Relaxed structures from a DFT study of Bi on Si's site at the extrinsic stacking fault on (111) in Si (Fd-3m)

They can include metastable forms, forms that only their symmetry keeps from distorting, and reference structures, such as a clean host or a free molecule. Many lattices were held, and may come from another functional. Learned potentials proposed many of the starting structures, and made any amorphous part.

A periodic cell with the fault and a point defect at one site (1 Bi and 239 Si atoms, charge +1), relaxed in r2SCAN:
240
Lattice="11.54 -6.6626 0 0 13.3252 0 0 0 31.4439" pbc="T T T"
Si 3.847 -0.245 2.246
Si 1.711 3.454 2.246
Si 5.982 3.454 2.246
Si 9.586 -3.321 2.329
Si 7.696 -0.001 2.324
Si 11.516 0.021 2.329
Si 9.648 3.342 2.329
Si 3.847 6.665 2.324
Si 7.718 6.684 2.329
Si 11.538 6.662 2.324
Si 1.917 9.962 2.329
Si 5.776 9.962 2.329
Si 7.693 -4.442 3.131
Si 11.481 -4.45 3.133
Si 5.808 -1.157 3.133
Si 9.613 -1.108 3.129
Bi 3.847 2.221 3.128
Si 7.753 2.213 3.133
Si 1.901 5.608 3.133
Si 5.793 5.608 3.133
Si 9.621 5.555 3.129
Si 0 8.884 3.131
Si 3.847 8.879 3.129
Si 1.887 12.168 3.133
Si 7.694 -4.442 5.487
Si 11.534 -4.433 5.491
Si 5.766 -1.121 5.491
Si 9.612 -1.108 5.484
Si 7.7 2.23 5.49
Si 1.912 5.553 5.491
Si 5.781 5.553 5.49
Si 9.622 5.555 5.484
Si 0 8.883 5.487
Si 3.847 8.878 5.484
Si 1.928 12.205 5.491
Si 3.847 2.221 5.749
Si 9.616 -5.553 6.277
Si 7.695 -2.222 6.277
Si 11.532 -2.216 6.28
Si 1.883 1.087 6.318
Si 5.811 1.087 6.318
Si 9.619 1.11 6.277
Si 7.702 4.446 6.28
Si 3.847 4.489 6.318
Si 1.923 7.775 6.277
Si 5.771 7.775 6.277
Si -0.001 11.103 6.277
Si 3.847 11.095 6.28
Si 9.616 -5.552 8.633
Si 7.694 -2.222 8.633
Si 11.538 -2.22 8.635
Si 9.618 1.11 8.633
Si 7.696 4.443 8.635
Si 1.923 7.774 8.633
Si 5.771 7.774 8.633
Si 0 11.103 8.633
Si 3.847 11.101 8.635
Si 1.908 1.101 8.666
Si 5.786 1.101 8.666
Si 3.847 4.46 8.667
Si 5.772 -3.331 9.417
Si 9.616 -3.333 9.417
Si 3.847 -0.005 9.421
Si 7.708 -0.008 9.434
Si 1.92 3.334 9.421
Si 5.775 3.334 9.421
Si 9.618 3.33 9.417
Si 0.001 6.664 9.417
Si 3.847 6.679 9.434
Si 7.693 6.664 9.417
Si 11.526 6.654 9.434
Si 1.922 9.994 9.417
Si 5.77 -3.332 11.77
Si 9.616 -3.332 11.77
Si 3.847 -0.002 11.773
Si 7.699 -0.004 11.781
Si 1.922 3.332 11.773
Si 5.772 3.332 11.773
Si 9.617 3.33 11.77
Si 0 6.663 11.77
Si 3.847 6.669 11.781
Si 7.693 6.663 11.77
Si 11.534 6.659 11.781
Si 1.923 9.993 11.77
Si 7.694 -4.442 12.556
Si 11.539 -4.443 12.557
Si 5.772 -1.112 12.557
Si 9.622 -1.113 12.561
Si 3.847 2.221 12.554
Si 7.695 2.22 12.557
Si 9.612 5.549 12.561
Si 1.923 5.554 12.557
Si 5.771 5.554 12.557
Si 0 8.883 12.556
Si 3.847 8.889 12.561
Si 1.922 12.213 12.557
Si 7.693 -4.442 14.928
Si 1.923 -1.111 14.929
Si 5.77 -1.111 14.929
Si 9.619 -1.112 14.932
Si 0 2.221 14.929
Si 3.847 2.221 14.927
Si 7.694 2.221 14.929
Si 1.923 5.552 14.929
Si 5.77 5.552 14.929
Si 9.615 5.551 14.932
Si 0 8.883 14.928
Si 3.847 8.886 14.932
Si 5.771 -3.331 15.714
Si 9.617 -3.333 15.714
Si -0.001 -0.001 15.712
Si 3.847 0 15.712
Si 7.694 -0.001 15.712
Si 1.923 3.331 15.712
Si 5.77 3.331 15.712
Si 9.617 3.33 15.714
Si 0.001 6.663 15.714
Si 3.847 6.663 15.712
Si 7.692 6.663 15.714
Si 1.923 9.994 15.714
Si 5.771 -3.331 18.063
Si 9.617 -3.332 18.063
Si 0 0 18.062
Si 3.847 0 18.061
Si 7.694 0 18.062
Si 1.924 3.331 18.061
Si 5.77 3.331 18.061
Si 9.617 3.331 18.063
Si 0.001 6.663 18.063
Si 3.847 6.663 18.062
Si 7.693 6.663 18.063
Si 1.923 9.994 18.063
Si 9.617 -5.552 18.846
Si 3.847 -2.22 18.846
Si 7.694 -2.221 18.846
Si 1.924 1.111 18.845
Si 5.77 1.111 18.845
Si 9.617 1.11 18.846
Si 0 4.442 18.846
Si 3.847 4.441 18.845
Si 7.693 4.442 18.846
Si 1.924 7.773 18.846
Si 5.77 7.773 18.846
Si 0 11.104 18.846
Si 9.617 -5.552 21.218
Si 3.847 -2.22 21.218
Si 7.694 -2.221 21.218
Si 1.924 1.111 21.216
Si 5.769 1.111 21.216
Si 9.617 1.111 21.218
Si 0 4.442 21.218
Si 3.847 4.441 21.216
Si 7.693 4.442 21.218
Si 1.924 7.773 21.218
Si 5.77 7.773 21.218
Si 0 11.105 21.218
Si 5.77 -3.331 22.003
Si 9.617 -3.331 22.003
Si 0.002 0.001 22
Si 3.847 0.001 22.003
Si 7.692 0.001 22
Si 1.924 3.331 22.003
Si 5.77 3.331 22.003
Si 9.617 3.331 22.003
Si 0.001 6.663 22.003
Si 3.847 6.661 22
Si 7.693 6.663 22.003
Si 1.924 9.994 22.003
Si 0.002 0.002 24.35
Si 7.691 0.002 24.35
Si 3.847 6.66 24.35
Si 5.77 -3.331 24.354
Si 9.616 -3.331 24.354
Si 3.847 0 24.355
Si 1.924 3.331 24.355
Si 5.77 3.331 24.355
Si 9.617 3.332 24.354
Si 0 6.663 24.354
Si 7.694 6.663 24.354
Si 1.923 9.994 24.354
Si 7.693 -4.441 25.136
Si 1.923 -1.11 25.134
Si 5.77 -1.11 25.135
Si 9.613 -1.108 25.129
Si 0 2.221 25.134
Si 3.847 2.221 25.137
Si 7.693 2.221 25.135
Si 1.924 5.552 25.134
Si 5.77 5.553 25.134
Si 9.62 5.555 25.129
Si 0 8.884 25.136
Si 3.847 8.879 25.129
Si 7.693 -4.442 27.489
Si 11.538 -4.441 27.488
Si 5.77 -1.112 27.488
Si 9.608 -1.105 27.48
Si 3.847 2.221 27.493
Si 7.695 2.222 27.488
Si 1.922 5.553 27.488
Si 5.771 5.553 27.488
Si 9.625 5.557 27.48
Si 0 8.884 27.489
Si 3.847 8.874 27.48
Si 1.923 12.213 27.488
Si 9.617 -5.551 28.272
Si 7.692 -2.221 28.272
Si 11.529 -2.215 28.254
Si 1.923 1.11 28.271
Si 5.771 1.11 28.272
Si 9.617 1.112 28.272
Si 3.847 4.443 28.272
Si 7.704 4.448 28.254
Si 1.922 7.772 28.272
Si 5.771 7.772 28.272
Si 0.001 11.104 28.272
Si 3.847 11.092 28.254
Si 9.616 -5.549 30.627
Si 7.691 -2.223 30.627
Si 11.516 -2.207 30.602
Si 1.913 1.105 30.628
Si 5.781 1.105 30.628
Si 9.618 1.113 30.627
Si 3.847 4.454 30.628
Si 7.717 4.456 30.601
Si 1.921 7.773 30.627
Si 5.773 7.773 30.627
Si 0.002 11.102 30.627
Si 3.847 11.077 30.601
Si 9.612 -3.331 31.415
Si 3.847 -0.026 31.362
Si 7.701 -0.004 31.414
Si 11.538 0.004 31.415
Si 1.9 3.345 31.362
Si 5.793 3.345 31.362
Si 9.621 3.332 31.415
Si 3.847 6.671 31.414
Si 7.696 6.667 31.415
Si 11.533 6.659 31.414
Si 1.922 9.99 31.416
Si 5.772 9.99 31.415

A periodic cell with the fault and a point defect at one site (1 Bi and 239 Si atoms, charge +1), relaxed in r2SCAN:
240
Lattice="11.54 -6.6626 0 0 13.3252 0 0 0 31.4439" pbc="T T T"
Si 5.766 -3.329 2.344
Si 7.694 0 2.346
Si 5.775 3.334 2.344
Si 0 6.657 2.344
Si 3.847 6.662 2.346
Si 9.606 -3.33 2.351
Si 3.854 0.008 2.35
Si 1.935 3.332 2.35
Si 9.622 3.321 2.35
Si 7.687 6.671 2.35
Si 1.919 9.984 2.35
Si 0.001 -0.001 2.61
Si 7.686 -4.438 3.139
Si 5.773 -1.111 3.136
Si 9.617 -1.109 3.136
Si 3.855 2.225 3.138
Si 7.693 2.22 3.136
Si 1.924 5.553 3.136
Si 5.768 5.552 3.136
Si 0.001 8.874 3.138
Si 3.849 8.882 3.136
Si 1.965 -1.134 3.178
Si 0 2.267 3.178
Si 9.576 5.529 3.179
Si 7.692 -4.44 5.494
Si 1.941 -1.12 5.527
Si 5.772 -1.11 5.493
Si 9.618 -1.109 5.493
Si 0.001 2.241 5.527
Si 3.851 2.223 5.494
Si 7.694 2.22 5.493
Si 9.601 5.542 5.527
Si 1.925 5.553 5.493
Si 5.771 5.552 5.492
Si 0.001 8.88 5.494
Si 3.848 8.883 5.493
Si 9.614 -5.55 6.28
Si 3.862 -2.229 6.296
Si 7.695 -2.219 6.277
Si 1.929 1.113 6.28
Si 5.772 1.11 6.277
Si 9.617 1.111 6.277
Si 3.847 4.443 6.277
Si 7.68 4.434 6.296
Si 0.001 4.459 6.296
Si 1.926 7.773 6.277
Si 5.77 7.772 6.277
Si 0.001 11.1 6.281
Si 9.616 -5.55 8.634
Si 3.853 -2.223 8.645
Si 7.694 -2.22 8.632
Si 1.926 1.113 8.634
Si 5.772 1.112 8.632
Si 9.618 1.111 8.632
Si 0.001 4.449 8.645
Si 3.849 4.443 8.632
Si 7.689 4.439 8.645
Si 1.924 7.773 8.632
Si 5.771 7.774 8.632
Si 0.001 11.103 8.635
Si 5.775 -3.333 9.42
Si 9.617 -3.329 9.416
Si 0.001 0.001 9.411
Si 3.85 0.001 9.416
Si 7.695 0.001 9.414
Si 1.926 3.334 9.416
Si 5.767 3.33 9.421
Si 9.618 3.33 9.416
Si 0.001 6.668 9.421
Si 3.848 6.663 9.414
Si 7.693 6.664 9.415
Si 1.925 9.993 9.416
Si 5.772 -3.331 11.77
Si 9.616 -3.33 11.767
Si 0.001 0.001 11.763
Si 3.848 0.002 11.767
Si 7.694 0.001 11.766
Si 1.925 3.332 11.767
Si 5.77 3.332 11.77
Si 9.618 3.332 11.767
Si 0.001 6.665 11.771
Si 3.847 6.664 11.766
Si 7.694 6.665 11.767
Si 1.924 9.994 11.767
Si 1.924 -1.109 12.549
Si 0.001 2.222 12.549
Si 9.618 5.553 12.549
Si 7.694 -4.441 12.553
Si 5.771 -1.109 12.551
Si 9.617 -1.109 12.552
Si 3.847 2.222 12.554
Si 7.695 2.222 12.551
Si 1.925 5.553 12.551
Si 5.771 5.554 12.551
Si 0.001 8.885 12.553
Si 3.847 8.884 12.551
Si 7.694 -4.441 14.924
Si 1.924 -1.109 14.921
Si 5.77 -1.109 14.923
Si 9.617 -1.109 14.924
Si 0 2.222 14.921
Si 3.847 2.222 14.924
Si 7.694 2.222 14.923
Si 1.924 5.553 14.923
Si 5.77 5.553 14.923
Si 9.617 5.553 14.921
Si 0.001 8.884 14.924
Si 3.847 8.884 14.923
Si 5.77 -3.33 15.707
Si 9.617 -3.331 15.707
Si 0 0.001 15.706
Si 3.846 0.001 15.707
Si 7.694 0.001 15.708
Si 1.923 3.332 15.707
Si 5.77 3.332 15.708
Si 9.617 3.333 15.707
Si 0 6.663 15.708
Si 3.847 6.663 15.707
Si 7.694 6.663 15.706
Si 1.923 9.995 15.707
Si 5.771 -3.331 18.057
Si 9.617 -3.331 18.056
Si 0 0 18.055
Si 3.846 0 18.056
Si 7.693 0 18.057
Si 1.923 3.331 18.056
Si 5.769 3.331 18.057
Si 9.617 3.332 18.056
Si 0 6.664 18.057
Si 3.847 6.663 18.057
Si 7.694 6.663 18.055
Si 1.923 9.995 18.056
Si 9.617 -5.552 18.84
Si 3.847 -2.221 18.838
Si 7.694 -2.221 18.841
Si 1.923 1.11 18.841
Si 5.769 1.11 18.841
Si 9.616 1.112 18.841
Si 0 4.442 18.838
Si 3.845 4.442 18.841
Si 7.693 4.442 18.837
Si 1.924 7.774 18.841
Si 5.77 7.773 18.84
Si 0 11.105 18.841
Si 9.616 -5.552 21.213
Si 3.845 -2.22 21.208
Si 7.693 -2.221 21.213
Si 1.922 1.11 21.213
Si 5.769 1.11 21.213
Si 9.615 1.111 21.213
Si -0.001 4.44 21.208
Si 3.845 4.442 21.213
Si 7.694 4.442 21.208
Si 1.923 7.773 21.213
Si 5.769 7.772 21.212
Si -0.001 11.105 21.213
Si 5.767 -3.33 21.991
Si 9.617 -3.332 21.997
Si -0.001 0 22
Si 3.845 -0.001 21.997
Si 7.693 0 21.999
Si 1.921 3.331 21.997
Si 5.772 3.333 21.991
Si 9.615 3.332 21.997
Si -0.001 6.659 21.991
Si 3.846 6.662 21.999
Si 7.693 6.661 21.997
Si 1.923 9.995 21.997
Si 5.761 -3.327 24.34
Si 9.614 -3.331 24.349
Si 3.847 -0.001 24.348
Si 1.923 3.331 24.348
Si 5.777 3.335 24.34
Si 9.615 3.329 24.348
Si -0.001 6.653 24.34
Si 7.69 6.662 24.349
Si 1.923 9.992 24.348
Si 7.693 -0.001 24.351
Si 3.845 6.662 24.351
Si 11.539 6.662 24.354
Si 7.682 -4.437 25.113
Si 1.923 -1.111 25.132
Si 5.769 -1.11 25.133
Si 9.616 -1.112 25.133
Si -0.001 2.221 25.133
Si 3.856 2.226 25.113
Si 7.693 2.22 25.133
Si 1.923 5.55 25.133
Si 5.769 5.552 25.133
Si 9.614 5.551 25.133
Si -0.001 8.872 25.113
Si 3.845 8.883 25.133
Si 5.772 -1.109 27.487
Si 9.613 -1.11 27.488
Si 0 2.232 27.49
Si 3.87 2.233 27.46
Si 7.694 2.217 27.488
Si 9.605 5.545 27.489
Si 1.925 5.551 27.487
Si 5.766 5.553 27.488
Si 0 8.855 27.46
Si 3.845 8.879 27.487
Si 7.669 8.896 27.461
Si 1.934 12.207 27.489
Si 1.947 1.123 28.222
Si 9.593 7.785 28.222
Si 0 11.077 28.221
Si 3.855 -2.226 28.274
Si 7.692 -2.219 28.276
Si 5.773 1.109 28.276
Si 9.615 1.107 28.276
Si -0.001 4.45 28.275
Si 3.847 4.443 28.276
Si 7.684 4.437 28.275
Si 1.925 7.769 28.276
Si 5.766 7.772 28.276
Si 2.135 1.232 30.55
Si 0 10.859 30.55
Si 9.404 -5.43 30.551
Si 3.85 -2.224 30.628
Si 7.669 -2.2 30.633
Si 5.8 1.12 30.633
Si 9.61 1.078 30.633
Si 0 4.444 30.628
Si 7.69 4.439 30.628
Si 3.87 4.462 30.633
Si 1.929 7.741 30.633
Si 5.738 7.782 30.633
Si 5.767 -3.331 31.432
Si 9.594 -3.276 31.436
Bi -0.001 -0.001 31.432
Si 3.905 -0.01 31.436
Si 7.693 0 31.434
Si 5.773 3.332 31.432
Si 9.58 3.284 31.436
Si 1.945 3.385 31.436
Si 0 6.658 31.432
Si 3.846 6.662 31.434
Si 7.634 6.653 31.436
Si 1.961 9.947 31.436
